Relaxed point defects in InN (P63mc)

Each is one defect in a periodic cell, named by the atoms that it adds and removes. Nearby atoms may have rearranged, and its site needn't be the most stable one. Unless it was free, the lattice is the bulk crystal's, which may come from another functional.

One N vacancy (In36N35, charge +1), relaxed in r2SCAN+rVV10:
71
Lattice="10.6131 0 0 5.3065 9.1912 0 0 0 11.4108" pbc="T T T"
In 10.613 2.04 0.032
N 3.526 2.043 2.162
N 7.089 2.041 2.16
N 5.306 5.102 2.15
N 8.846 5.093 2.161
N 12.381 5.09 2.16
N 7.069 8.176 2.164
N 10.614 8.167 2.153
N 14.159 8.177 2.163
In 1.768 1.018 2.847
In 8.856 1.025 2.843
In 10.611 4.086 2.848
In 5.307 1.007 2.856
In 3.547 4.087 2.862
In 7.067 4.088 2.859
In 5.309 7.136 2.856
In 8.852 7.149 2.858
In 12.373 7.15 2.857
N 1.754 1.03 4.995
N 5.308 1.023 5.014
N 8.862 1.029 4.995
N 3.541 4.086 5.018
N 7.079 4.086 5.018
N 10.616 4.067 4.998
N 5.311 7.147 5.014
N 8.848 7.149 5.017
N 12.386 7.148 5.015
In 3.539 2.045 5.701
In 7.081 2.044 5.701
In 10.615 2.042 5.745
In 5.311 5.108 5.708
In 8.849 5.106 5.705
In 12.385 5.106 5.705
In 7.077 8.17 5.699
In 10.618 8.173 5.707
In 14.157 8.17 5.698
N 3.522 2.031 7.867
N 7.079 2.031 7.869
N 10.607 2.037 7.894
N 5.301 5.1 7.868
N 8.85 5.095 7.873
N 12.366 5.096 7.872
N 7.071 8.173 7.865
N 10.608 8.165 7.867
N 14.147 8.173 7.863
In 5.301 1.017 8.546
In 3.531 4.08 8.546
In 7.071 4.079 8.547
In 5.302 7.145 8.547
In 8.839 7.144 8.546
In 12.377 7.145 8.545
In 1.761 1.015 8.577
In 8.841 1.014 8.575
In 10.608 4.074 8.583
N 5.31 1.026 10.715
N 3.543 4.088 10.712
N 7.081 4.09 10.713
N 5.313 7.152 10.713
N 8.852 7.153 10.715
N 12.386 7.151 10.715
N 1.761 1.03 10.759
N 8.854 1.028 10.756
N 10.617 4.074 10.77
In 3.55 2.054 11.401
In 7.068 2.056 11.401
In 5.312 5.11 11.394
In 8.837 5.118 11.406
In 12.399 5.115 11.402
In 7.082 8.159 11.406
In 10.619 8.175 11.4
In 14.156 8.158 11.403

One In vacancy (In35N36, charge -3), loosely relaxed in r2SCAN+rVV10:
71
Lattice="10.6131 0 0 5.3065 9.1912 0 0 0 11.4108" pbc="T T T"
In 5.315 5.111 0
N 3.55 2.044 2.169
N 7.062 2.043 2.164
N 5.309 5.105 2.173
N 8.835 5.109 2.168
N 12.393 5.11 2.167
N 7.078 8.156 2.171
N 10.613 8.166 2.156
N 14.146 8.153 2.167
N 10.612 2.033 2.341
In 1.742 1.035 2.802
In 5.306 1.019 2.841
In 8.87 1.032 2.795
In 10.615 4.046 2.786
In 3.533 4.079 2.845
In 7.083 4.077 2.845
In 8.842 7.143 2.84
In 12.381 7.142 2.841
In 5.306 7.156 2.847
N 1.804 1.011 5.007
N 5.312 1.018 5.012
N 8.824 1.009 5.002
N 3.547 4.09 5.014
N 7.08 4.088 5.015
N 10.621 4.116 4.996
N 5.312 7.151 5.016
N 8.852 7.152 5.012
N 12.383 7.153 5.012
In 10.62 2.047 5.624
In 3.542 2.041 5.71
In 7.085 2.037 5.706
In 5.314 5.111 5.71
In 8.862 5.107 5.707
In 12.38 5.108 5.707
In 7.086 8.183 5.711
In 10.618 8.172 5.717
In 14.151 8.182 5.708
N 10.608 2.043 7.786
N 3.539 2.044 7.862
N 7.067 2.042 7.858
N 5.308 5.106 7.872
N 8.84 5.104 7.86
N 12.386 5.103 7.86
N 7.072 8.167 7.865
N 10.61 8.167 7.882
N 14.147 8.163 7.861
In 1.728 1.043 8.617
In 5.301 1.026 8.593
In 8.871 1.037 8.609
In 10.611 4.044 8.62
In 3.531 4.08 8.566
In 7.081 4.077 8.564
In 8.832 7.141 8.596
In 12.385 7.138 8.593
In 5.304 7.156 8.566
N 1.851 0.981 10.691
N 5.307 1.041 10.749
N 8.757 0.968 10.68
N 3.556 4.095 10.729
N 7.07 4.089 10.726
N 10.62 4.181 10.693
N 5.309 7.142 10.727
N 8.827 7.14 10.75
N 12.401 7.138 10.748
In 3.487 2.033 11.398
In 7.131 2.027 11.393
In 8.887 5.066 11.397
In 12.351 5.066 11.396
In 7.062 8.229 11.401
In 10.614 8.168 11.383
In 14.167 8.224 11.397

One In vacancy (In35N36, charge -2, atomic moments summing to 0.7 μB), loosely relaxed in r2SCAN+rVV10:
71
Lattice="10.6131 0 0 5.3065 9.1912 0 0 0 11.4108" pbc="T T T"
In 7.08 2.087 0.028
In 5.317 5.114 0.007
In 14.187 8.15 0.027
N 3.544 2.043 2.165
N 7.063 2.045 2.182
N 5.308 5.105 2.174
N 8.837 5.111 2.17
N 12.39 5.107 2.164
N 7.079 8.158 2.171
N 10.615 8.168 2.158
N 14.147 8.154 2.183
N 10.592 2.023 2.288
In 1.729 1.039 2.797
In 5.296 1.017 2.848
In 8.865 1.03 2.832
In 10.611 4.035 2.783
In 3.531 4.079 2.849
In 8.844 7.145 2.846
In 12.374 7.136 2.849
In 7.084 4.087 2.858
In 5.314 7.152 2.858
N 1.798 1.014 5.001
N 5.311 1.019 5.016
N 8.825 1.01 5.028
N 3.549 4.091 5.015
N 7.081 4.091 5.023
N 10.622 4.112 4.991
N 5.315 7.15 5.023
N 8.854 7.154 5.014
N 12.383 7.152 5.017
In 10.625 2.051 5.627
In 3.54 2.043 5.704
In 7.077 2.045 5.706
In 5.314 5.11 5.712
In 8.865 5.109 5.705
In 12.381 5.105 5.703
In 7.089 8.184 5.707
In 10.618 8.172 5.719
In 14.153 8.171 5.707
N 10.621 2.048 7.797
N 3.544 2.047 7.859
N 7.07 2.043 7.868
N 5.31 5.106 7.875
N 8.843 5.106 7.859
N 12.391 5.105 7.859
N 7.076 8.168 7.861
N 10.615 8.168 7.885
N 14.151 8.163 7.868
In 8.88 1.041 8.519
In 1.748 1.037 8.598
In 5.3 1.026 8.584
In 3.535 4.082 8.566
In 7.085 4.085 8.56
In 10.617 4.062 8.608
In 8.837 7.143 8.588
In 12.385 7.136 8.585
In 5.313 7.154 8.561
N 8.643 0.904 10.634
N 1.855 0.975 10.678
N 5.325 1.042 10.746
N 3.56 4.096 10.729
N 7.08 4.104 10.725
N 10.616 4.181 10.685
N 5.325 7.145 10.726
N 8.84 7.148 10.743
N 12.409 7.152 10.746
In 3.483 2.039 11.401
In 8.892 5.084 11.405
In 12.351 5.059 11.4
In 7.079 8.223 11.408
In 10.616 8.17 11.393

One interstitial N atom (In36N37, charge +1, atomic moments summing to 1.4 μB), loosely relaxed in r2SCAN+rVV10:
73
Lattice="10.6131 0 0 5.3065 9.1912 0 0 0 11.4108" pbc="T T T"
In 5.311 5.11 0.013
In 10.627 8.17 0.004
N 11.034 1.781 1.768
N 3.578 2.044 2.14
N 8.803 5.137 2.148
N 7.086 8.113 2.139
N 7.03 2.055 2.152
N 5.29 5.106 2.171
N 12.38 5.094 2.157
N 10.624 8.16 2.17
N 14.157 8.173 2.159
N 10.168 2.298 2.572
In 5.306 1.012 2.848
In 8.851 7.149 2.849
In 12.396 7.137 2.841
In 2.013 0.867 2.923
In 3.533 4.074 2.852
In 7.062 4.089 2.852
In 5.306 7.142 2.854
In 8.572 0.897 3.015
In 10.579 4.381 3.005
N 1.763 1.028 5.03
N 5.301 1.023 5.008
N 3.533 4.095 5.008
N 7.075 4.091 5.013
N 5.3 7.152 5.01
N 8.846 7.165 5.008
N 12.386 7.155 5.003
N 8.799 1.004 5.127
N 10.608 4.146 5.121
In 3.551 2.066 5.706
In 10.593 2.064 5.677
In 5.305 5.111 5.704
In 7.067 8.154 5.706
In 10.62 8.174 5.706
In 7.03 2.073 5.754
In 8.8 5.143 5.753
In 12.416 5.136 5.75
In 14.151 8.135 5.754
N 3.559 2.049 7.85
N 7.071 8.133 7.85
N 10.613 2.038 7.865
N 7.05 2.054 7.898
N 5.299 5.1 7.865
N 8.814 5.113 7.896
N 12.397 5.116 7.896
N 14.147 8.142 7.898
N 10.616 8.161 7.867
In 1.801 0.993 8.456
In 8.818 1.007 8.496
In 10.606 4.109 8.494
In 5.299 1.006 8.571
In 3.542 4.078 8.569
In 7.054 4.09 8.586
In 5.307 7.132 8.57
In 12.373 7.149 8.599
In 8.846 7.154 8.571
N 1.856 0.975 10.606
N 5.335 1.016 10.729
N 8.845 1.018 10.674
N 3.549 4.08 10.731
N 7.081 4.09 10.745
N 10.624 4.108 10.672
N 5.319 7.149 10.731
N 8.869 7.142 10.727
N 12.401 7.148 10.758
In 10.675 2.022 11.037
In 3.557 2.034 11.386
In 7.099 2.045 11.401
In 8.858 5.1 11.399
In 12.39 5.095 11.401
In 7.094 8.165 11.386
In 14.173 8.187 11.401

One interstitial N atom (In36N37, charge +3), loosely relaxed in r2SCAN+rVV10:
73
Lattice="10.6131 0 0 5.3065 9.1912 0 0 0 11.4108" pbc="T T T"
In 5.332 5.092 0.011
In 10.632 8.165 0.003
N 9.944 2.47 1.484
N 3.512 2.059 2.147
N 7.044 8.168 2.146
N 7.067 2.039 2.169
N 5.317 5.093 2.169
N 8.838 5.112 2.165
N 12.401 5.095 2.152
N 10.612 8.168 2.171
N 14.172 8.156 2.153
N 10.595 2.07 2.329
In 5.281 1.029 2.833
In 12.392 7.144 2.83
In 8.823 7.166 2.836
In 3.557 4.092 2.871
In 7.07 4.083 2.877
In 5.305 7.116 2.874
In 2.072 0.837 3.025
In 8.43 0.762 3.109
In 10.629 4.586 3.118
N 5.319 1.017 4.991
N 3.554 4.084 5.016
N 7.083 4.085 5.022
N 5.319 7.133 5.018
N 8.859 7.146 4.993
N 12.393 7.148 4.991
N 1.778 1.015 5.096
N 8.84 1.01 5.14
N 10.622 4.101 5.147
In 3.588 2.067 5.732
In 5.319 5.098 5.732
In 7.083 8.117 5.733
In 10.625 8.17 5.709
In 10.627 2.039 5.776
In 7.029 2.082 5.763
In 8.789 5.137 5.766
In 12.461 5.136 5.764
In 14.174 8.096 5.761
N 3.587 2.053 7.867
N 7.049 2.056 7.892
N 5.323 5.091 7.885
N 8.817 5.123 7.896
N 12.434 5.123 7.891
N 7.09 8.113 7.868
N 14.164 8.115 7.89
N 10.627 8.163 7.87
N 10.627 2.035 7.998
In 1.878 0.953 8.445
In 8.766 0.96 8.457
In 10.625 4.185 8.455
In 5.314 1 8.591
In 3.568 4.079 8.586
In 7.074 4.084 8.608
In 5.323 7.116 8.585
In 8.868 7.152 8.591
In 12.381 7.151 8.598
N 1.848 0.972 10.642
In 10.66 2.019 10.631
N 5.331 1.015 10.75
N 8.831 0.984 10.653
N 3.56 4.076 10.743
N 10.641 4.124 10.651
N 5.327 7.132 10.742
N 8.867 7.138 10.749
N 7.107 4.069 10.764
N 12.402 7.142 10.755
In 3.554 2.039 11.384
In 7.105 2.028 11.401
In 8.873 5.094 11.398
In 12.409 5.093 11.388
In 7.089 8.155 11.385
In 14.182 8.159 11.388

One interstitial N atom (In36N37, charge -1), loosely relaxed in r2SCAN+rVV10:
73
Lattice="10.6131 0 0 5.3065 9.1912 0 0 0 11.4108" pbc="T T T"
In 5.306 5.111 0.023
In 10.625 8.157 0.003
N 11.166 2.039 1.885
N 7.048 2.05 2.104
N 3.682 2.051 2.11
N 8.824 5.111 2.11
N 7.099 8.118 2.122
N 14.148 8.163 2.13
N 5.306 5.118 2.182
N 12.377 5.092 2.152
N 10.628 8.144 2.167
In 2.034 0.922 2.847
In 5.352 0.998 2.847
In 3.532 4.062 2.827
In 7.079 4.066 2.829
In 8.854 7.125 2.835
In 12.404 7.12 2.837
In 5.307 7.168 2.844
In 8.627 0.926 2.966
N 10.306 2.159 2.979
In 10.578 4.271 2.968
N 1.854 0.988 4.986
N 5.324 1.011 5.007
N 3.552 4.081 4.991
N 7.09 4.078 4.995
N 8.855 7.147 4.994
N 12.404 7.147 4.999
N 5.314 7.154 5.007
N 8.756 0.964 5.127
N 10.628 4.193 5.117
In 10.619 2.034 5.435
In 3.573 2.049 5.699
In 5.321 5.106 5.676
In 8.819 5.13 5.739
In 12.434 5.128 5.731
In 7.091 8.16 5.695
In 10.633 8.159 5.684
In 7.05 2.059 5.757
In 14.158 8.135 5.755
N 10.625 2.023 7.699
N 5.308 5.101 7.841
N 7.082 8.143 7.849
N 10.622 8.147 7.847
N 3.563 2.045 7.852
N 7.061 2.049 7.909
N 8.824 5.104 7.886
N 12.406 5.102 7.88
N 14.151 8.137 7.909
In 1.765 1.021 8.45
In 10.617 4.047 8.45
In 8.872 1.026 8.464
In 5.304 0.992 8.55
In 3.554 4.078 8.562
In 7.059 4.088 8.574
In 5.318 7.129 8.558
In 8.852 7.146 8.557
In 12.375 7.13 8.583
N 1.817 0.996 10.606
N 10.614 4.078 10.618
N 5.318 0.994 10.7
N 8.85 1.018 10.651
N 3.548 4.084 10.723
N 7.067 4.089 10.732
N 5.318 7.142 10.719
N 8.859 7.142 10.714
N 12.389 7.126 10.74
In 10.647 2.02 11.254
In 3.547 2.029 11.371
In 7.085 2.03 11.36
In 8.867 5.088 11.358
In 12.362 5.064 11.398
In 7.087 8.18 11.37
In 14.16 8.179 11.376

One interstitial N atom (In36N37, charge -3), loosely relaxed in r2SCAN+rVV10:
73
Lattice="10.6131 0 0 5.3065 9.1912 0 0 0 11.4108" pbc="T T T"
In 8.867 5.117 0.001
In 12.382 5.12 -0.001
In 10.623 8.163 0.001
In 10.62 1.918 0.091
In 6.99 8.234 0.097
In 14.265 8.243 0.099
N 0.018 0.007 1.167
N 3.513 2.027 2.158
N 7.089 2.029 2.162
N 5.305 5.136 2.163
N 8.853 5.096 2.158
N 12.375 5.098 2.157
N 10.615 8.162 2.158
N 10.596 2.268 2.332
N 7.307 8.026 2.321
N 13.932 8.047 2.331
In 1.661 0.944 2.725
In 8.936 0.955 2.738
In 5.311 7.29 2.713
In 5.301 1.003 2.817
In 3.528 4.09 2.817
In 7.085 4.093 2.815
In 10.616 4.194 2.948
In 8.964 7.074 2.96
In 12.273 7.078 2.955
N 5.314 7.161 4.94
N 1.775 1.02 4.952
N 5.312 1.005 4.993
N 8.849 1.02 4.96
N 3.53 4.097 4.992
N 7.096 4.097 4.989
N 10.622 4.133 5.112
N 8.902 7.116 5.124
N 12.341 7.119 5.121
In 3.534 2.041 5.637
In 7.089 2.042 5.638
In 10.621 2.04 5.618
In 5.314 5.129 5.63
In 7.087 8.168 5.614
In 14.155 8.167 5.614
In 8.838 5.091 5.793
In 12.404 5.095 5.793
In 10.621 8.19 5.793
N 10.613 2.039 7.793
N 3.556 2.052 7.801
N 7.054 2.054 7.801
N 5.307 5.087 7.795
N 7.079 8.164 7.788
N 14.147 8.164 7.787
N 8.845 5.098 7.947
N 12.384 5.101 7.947
N 10.615 8.171 7.946
In 1.777 1.019 8.492
In 8.834 1.019 8.49
In 5.305 7.142 8.495
In 5.305 1.042 8.567
In 10.615 4.034 8.609
In 3.56 4.074 8.564
In 7.054 4.075 8.568
In 8.808 7.166 8.602
In 12.419 7.166 8.605
N 1.856 1.066 10.601
N 8.775 1.074 10.595
N 5.319 7.08 10.604
N 5.316 1.028 10.725
N 3.551 4.094 10.723
N 7.081 4.094 10.727
N 10.625 4.034 10.76
N 8.814 7.177 10.754
N 12.436 7.181 10.759
In 7.088 2.05 11.4
In 3.543 2.05 11.398
In 5.315 5.126 11.403

One interstitial N atom (In36N37, charge +2, atomic moments summing to 0.7 μB), loosely relaxed in r2SCAN+rVV10:
73
Lattice="10.6131 0 0 5.3065 9.1912 0 0 0 11.4108" pbc="T T T"
In 5.312 5.111 0.004
N 10.985 1.77 1.774
N 3.575 2.066 2.138
N 7.014 2.069 2.144
N 7.074 8.15 2.146
N 5.299 5.124 2.165
N 8.823 5.11 2.156
N 12.383 5.095 2.158
N 10.613 8.164 2.167
N 14.147 8.168 2.153
N 10.17 2.287 2.512
In 5.297 1.017 2.847
In 8.845 7.146 2.847
In 12.386 7.136 2.844
In 3.547 4.097 2.861
In 7.051 4.098 2.865
In 5.296 7.152 2.862
In 2.096 0.859 2.973
In 8.487 0.861 3.004
In 10.604 4.446 3.061
N 1.773 1.03 5.046
N 5.308 1.023 5.004
N 3.54 4.099 5.012
N 7.077 4.096 5.017
N 5.305 7.155 5.012
N 8.847 7.157 5.002
N 12.385 7.157 5.003
N 8.825 1.02 5.081
N 10.617 4.137 5.14
In 3.569 2.077 5.721
In 7.038 2.079 5.743
In 10.609 2.061 5.716
In 5.309 5.116 5.713
In 7.073 8.144 5.716
In 14.157 8.139 5.738
In 10.618 8.175 5.711
In 8.8 5.142 5.765
In 12.433 5.143 5.766
N 10.616 2.032 7.903
N 3.566 2.056 7.858
N 7.055 2.056 7.88
N 5.306 5.104 7.872
N 8.824 5.114 7.903
N 12.404 5.115 7.903
N 7.08 8.132 7.856
N 14.149 8.142 7.878
N 10.616 8.163 7.87
In 1.827 0.984 8.453
In 8.798 0.992 8.487
In 10.614 4.122 8.498
In 5.306 1.007 8.564
In 3.551 4.084 8.579
In 7.061 4.089 8.584
In 5.307 7.137 8.567
In 8.853 7.152 8.58
In 12.374 7.151 8.588
N 1.847 0.975 10.619
N 5.321 1.009 10.721
N 8.818 1 10.673
N 3.547 4.08 10.738
N 7.08 4.085 10.743
N 10.624 4.081 10.69
N 8.861 7.132 10.738
N 12.388 7.137 10.747
N 5.313 7.152 10.729
In 10.649 1.991 10.902
In 3.556 2.039 11.38
In 7.077 2.045 11.39
In 8.858 5.088 11.395
In 12.387 5.09 11.398
In 7.089 8.158 11.381
In 10.622 8.167 11.408
In 14.158 8.166 11.393

One interstitial N atom (In36N37, charge -2, atomic moments summing to 0.8 μB), loosely relaxed in r2SCAN+rVV10:
73
Lattice="10.6131 0 0 5.3065 9.1912 0 0 0 11.4108" pbc="T T T"
In 3.529 2.038 0
In 14.194 8.199 0.03
In 10.579 1.931 0.092
In 6.964 8.2 0.093
N 15.825 9.146 1.244
N 3.56 2.049 2.166
N 7.124 2.035 2.155
N 5.33 5.145 2.157
N 8.868 5.112 2.16
N 12.4 5.106 2.152
N 10.63 8.177 2.154
N 10.673 2.254 2.296
N 13.959 8.049 2.26
N 7.3 8.101 2.289
In 8.963 0.969 2.74
In 5.329 7.274 2.737
In 1.739 0.994 2.798
In 5.336 1.018 2.826
In 3.554 4.105 2.826
In 7.102 4.096 2.818
In 10.636 4.192 2.931
In 8.955 7.105 2.935
In 12.287 7.087 2.919
N 8.871 1.024 4.95
N 5.327 7.168 4.947
N 1.794 1.03 4.994
N 5.324 1.015 4.999
N 3.544 4.097 4.999
N 7.104 4.099 4.989
N 10.629 4.131 5.093
N 8.896 7.131 5.098
N 12.363 7.133 5.079
In 7.105 2.045 5.639
In 10.632 2.048 5.646
In 5.325 5.129 5.637
In 14.167 8.175 5.625
In 3.555 2.049 5.676
In 7.094 8.176 5.65
In 8.848 5.103 5.774
In 12.411 5.104 5.771
In 10.63 8.19 5.77
N 3.537 2.039 7.841
N 7.053 2.049 7.803
N 10.611 2.034 7.817
N 5.302 5.083 7.802
N 7.07 8.167 7.82
N 14.141 8.16 7.794
N 8.841 5.1 7.928
N 12.378 5.095 7.925
N 10.606 8.168 7.924
In 1.759 1.013 8.543
In 8.827 1.017 8.492
In 5.297 7.134 8.498
In 5.305 1.033 8.561
In 10.607 4.043 8.598
In 3.551 4.074 8.562
In 7.056 4.074 8.558
In 8.809 7.16 8.596
In 12.4 7.155 8.579
N 8.764 1.045 10.607
N 5.286 7.074 10.616
N 1.801 1.041 10.677
N 5.297 1.023 10.721
N 3.536 4.077 10.721
N 7.075 4.087 10.719
N 8.793 7.172 10.75
N 12.387 7.153 10.731
N 10.607 4.029 10.751
In 7.071 2.043 11.396
In 5.303 5.106 11.399
In 8.855 5.114 11.408
In 12.368 5.098 11.405
In 10.598 8.161 11.406

One interstitial In atom (In37N36, charge +3), loosely relaxed in r2SCAN+rVV10:
73
Lattice="10.6131 0 0 5.3065 9.1912 0 0 0 11.4108" pbc="T T T"
In 3.551 2.047 0.011
In 7.091 2.04 0.014
In 5.317 5.11 0.011
In 8.827 5.095 0.015
In 12.409 5.096 0.013
In 10.62 8.194 0.014
In 10.609 0.002 1.027
N 10.615 1.953 2.096
N 6.994 8.217 2.096
N 14.225 8.207 2.099
N 7.056 2.05 2.162
N 3.558 2.052 2.161
N 5.308 5.078 2.159
N 8.834 5.1 2.167
N 12.387 5.099 2.165
N 10.61 8.173 2.167
In 10.61 4.077 2.845
In 12.386 7.15 2.845
In 8.834 7.15 2.843
In 5.305 1.033 2.874
In 3.55 4.075 2.873
In 7.06 4.072 2.876
In 1.886 1.089 3.004
In 8.724 1.083 3.005
In 5.303 7.009 3.003
N 5.316 1.05 5.023
N 3.567 4.078 5.023
N 7.066 4.076 5.026
N 10.622 4.063 4.989
N 8.828 7.168 4.986
N 12.414 7.168 4.989
N 1.781 1.03 5.11
N 8.848 1.027 5.11
N 5.314 7.145 5.109
In 8.84 5.106 5.638
In 12.404 5.104 5.639
In 10.62 8.19 5.638
In 3.567 2.059 5.769
In 7.065 2.058 5.773
In 10.62 2.055 5.769
In 5.316 5.085 5.772
In 7.088 8.171 5.768
In 14.154 8.17 5.772
N 8.821 5.089 7.791
N 12.403 5.087 7.791
N 10.609 8.189 7.791
N 3.536 2.036 7.928
N 7.084 2.032 7.934
N 10.614 2.047 7.939
N 5.308 5.107 7.931
N 7.083 8.162 7.938
N 14.144 8.159 7.945
In 10.611 4.141 8.438
In 8.894 7.113 8.442
In 12.328 7.114 8.438
In 1.772 1.019 8.578
In 5.308 1.003 8.566
In 8.85 1.016 8.585
In 3.527 4.088 8.564
In 7.086 4.085 8.565
In 5.31 7.145 8.581
N 10.615 4.278 10.601
N 9.008 7.054 10.606
N 12.229 7.057 10.601
N 5.319 1.021 10.732
N 3.547 4.089 10.73
N 7.083 4.082 10.731
N 1.707 0.984 10.809
N 8.944 0.971 10.823
N 5.317 7.245 10.818
In 10.635 2.35 11.199
In 7.346 8.033 11.2
In 13.898 8.013 11.195

N in place of one In atom (In35N37, charge +2), loosely relaxed in r2SCAN+rVV10:
72
Lattice="10.6131 0 0 5.3065 9.1912 0 0 0 11.4108" pbc="T T T"
In 3.589 2.144 0.044
In 5.354 5.145 0.003
In 12.487 5.124 0.045
In 6.99 8.179 0.049
In 10.573 8.159 0.008
In 8.798 5.051 0.05
N 11.207 2.4 0.218
N 10.891 2.217 1.54
N 7.061 2.086 2.125
N 14.172 8.15 2.129
N 3.579 2.089 2.175
N 5.335 5.132 2.167
N 8.853 5.12 2.172
N 12.435 5.133 2.175
N 7.082 8.188 2.171
N 10.612 8.18 2.171
In 8.793 1.002 2.674
In 1.831 1.033 2.78
In 10.645 4.149 2.782
In 5.326 1.024 2.871
In 3.58 4.12 2.907
In 7.083 4.098 2.888
In 5.313 7.163 2.887
In 8.85 7.164 2.888
In 12.383 7.178 2.873
N 8.859 1.042 4.852
N 1.749 1.051 4.936
N 10.62 4.069 4.938
N 5.294 1.032 5.025
N 7.097 4.103 5.042
N 5.322 7.178 5.04
N 12.374 7.151 5.027
N 3.549 4.104 5.057
N 8.827 7.15 5.054
In 7.091 2.042 5.675
In 10.586 2.037 5.665
In 3.52 2.053 5.711
In 5.327 5.132 5.72
In 8.875 5.101 5.738
In 12.371 5.105 5.713
In 7.075 8.216 5.736
In 10.606 8.18 5.716
In 14.147 8.203 5.675
N 7.035 2.027 7.832
N 10.521 1.999 7.823
N 14.11 8.156 7.832
N 3.466 2.043 7.901
N 5.321 5.122 7.878
N 12.339 5.061 7.903
N 7.06 8.242 7.948
N 10.574 8.159 7.874
N 8.892 5.072 7.951
In 5.265 1.013 8.532
In 3.551 4.103 8.536
In 7.071 4.058 8.536
In 12.344 7.135 8.532
In 5.272 7.171 8.537
In 8.77 0.988 8.627
In 1.666 1.108 8.595
In 10.629 3.967 8.596
In 8.82 7.146 8.582
N 5.189 0.998 10.704
N 8.714 0.957 10.726
N 3.587 4.125 10.705
N 7.083 4.065 10.703
N 12.294 7.08 10.703
N 5.283 7.18 10.704
N 8.787 7.129 10.759
N 1.404 1.489 10.987
N 10.828 3.557 10.986
In 7.039 2.005 11.36
In 14.092 8.175 11.365

N in place of one In atom (In35N37, charge +3, atomic moments summing to 0.6 μB), loosely relaxed in r2SCAN+rVV10:
72
Lattice="10.6131 0 0 5.3065 9.1912 0 0 0 11.4108" pbc="T T T"
In 3.588 2.147 0.036
In 6.976 2.08 0.001
In 5.356 5.146 0.013
In 12.492 5.117 0.038
In 14.12 8.083 0.002
In 10.579 8.162 0.018
In 8.798 5.072 0.056
In 7.007 8.169 0.054
N 11.169 2.379 0.199
N 10.853 2.196 1.526
N 7.073 2.086 2.148
N 14.177 8.162 2.149
N 3.572 2.087 2.162
N 5.33 5.13 2.171
N 8.854 5.126 2.174
N 12.429 5.128 2.163
N 7.087 8.186 2.172
N 10.619 8.184 2.174
In 8.787 0.999 2.749
In 1.824 1.031 2.781
In 10.639 4.147 2.785
In 5.314 1.023 2.88
In 3.575 4.117 2.907
In 7.085 4.115 2.899
In 5.327 7.159 2.895
In 8.858 7.168 2.897
In 12.377 7.169 2.881
N 8.861 1.045 4.901
N 1.752 1.053 4.935
N 10.622 4.073 4.939
N 5.294 1.041 5.031
N 12.38 7.149 5.032
N 5.331 7.181 5.046
N 3.55 4.105 5.059
N 7.104 4.112 5.05
N 8.836 7.156 5.061
In 3.516 2.056 5.713
In 7.08 2.056 5.673
In 10.605 2.05 5.666
In 5.328 5.134 5.715
In 8.883 5.108 5.74
In 12.372 5.102 5.714
In 7.084 8.221 5.738
In 10.613 8.186 5.714
In 14.152 8.188 5.672
N 7.031 2.034 7.841
N 10.543 2.01 7.826
N 14.115 8.147 7.839
N 3.47 2.045 7.906
N 5.322 5.122 7.873
N 12.344 5.06 7.907
N 10.584 8.163 7.873
N 8.895 5.075 7.954
N 7.065 8.242 7.951
In 5.262 1.012 8.523
In 8.788 0.997 8.497
In 3.559 4.105 8.527
In 7.071 4.072 8.528
In 12.343 7.13 8.522
In 5.285 7.164 8.53
In 1.681 1.102 8.597
In 10.632 3.98 8.597
In 8.829 7.151 8.572
N 8.562 0.869 10.633
N 5.22 1.004 10.702
N 3.592 4.125 10.696
N 7.09 4.083 10.696
N 8.804 7.139 10.748
N 12.314 7.099 10.7
N 5.3 7.178 10.698
N 1.383 1.471 10.971
N 10.8 3.547 10.97

In in place of one N atom (In37N35, charge +2), loosely relaxed in r2SCAN+rVV10:
72
Lattice="10.6131 0 0 5.3065 9.1912 0 0 0 11.4108" pbc="T T T"
In 3.544 2.025 0.007
In 7.111 2.031 0.012
In 8.837 5.107 0.037
In 12.381 5.097 0.041
In 10.611 8.168 0.009
In 10.568 0.748 1.295
N 3.556 2.054 2.177
N 7.017 2.076 2.172
N 5.271 5.124 2.151
N 8.843 5.063 2.19
N 12.318 5.059 2.203
N 7.059 8.19 2.165
N 10.613 8.161 2.16
N 14.182 8.29 2.184
In 8.873 7.104 2.846
In 12.358 7.135 2.85
In 5.304 0.993 2.866
In 10.555 3.948 2.908
In 3.527 4.099 2.858
In 7.029 4.118 2.857
In 5.298 7.114 2.904
In 2.047 0.947 3.117
In 8.582 1.1 3.174
N 5.317 1.018 5.022
N 3.555 4.082 5.004
N 7.054 4.077 5.009
N 5.304 7.133 5.043
N 8.86 7.164 4.993
N 12.393 7.171 4.993
N 10.617 4.07 5.093
N 1.78 1.015 5.198
N 8.833 1.025 5.254
In 8.811 5.119 5.64
In 12.415 5.124 5.64
In 5.305 5.094 5.739
In 7.085 8.096 5.735
In 10.623 8.17 5.713
In 3.603 2.084 5.757
In 7.012 2.089 5.798
In 10.622 2.068 5.842
In 14.156 8.113 5.76
N 8.765 5.134 7.793
N 12.446 5.133 7.796
N 3.584 2.049 7.894
N 7.054 2.045 7.938
N 5.3 5.073 7.893
N 7.066 8.103 7.878
N 14.157 8.119 7.913
N 10.615 8.163 7.877
N 10.627 2.068 8.084
In 10.602 4.295 8.348
In 1.886 0.929 8.454
In 8.766 0.946 8.5
In 5.31 0.995 8.612
In 3.528 4.081 8.587
In 7.071 4.09 8.595
In 5.306 7.098 8.58
In 8.854 7.131 8.554
In 12.369 7.129 8.563
In 10.683 2.249 10.431
N 10.607 4.3 10.553
N 1.791 0.983 10.68
N 3.514 4.064 10.748
N 5.312 7.117 10.742
N 8.871 7.131 10.713
N 12.357 7.125 10.727
N 5.33 1.018 10.765
N 8.926 0.998 10.771
N 7.093 4.069 10.751
In 5.305 5.066 11.409
In 7.124 8.091 11.363
In 14.108 8.065 11.361
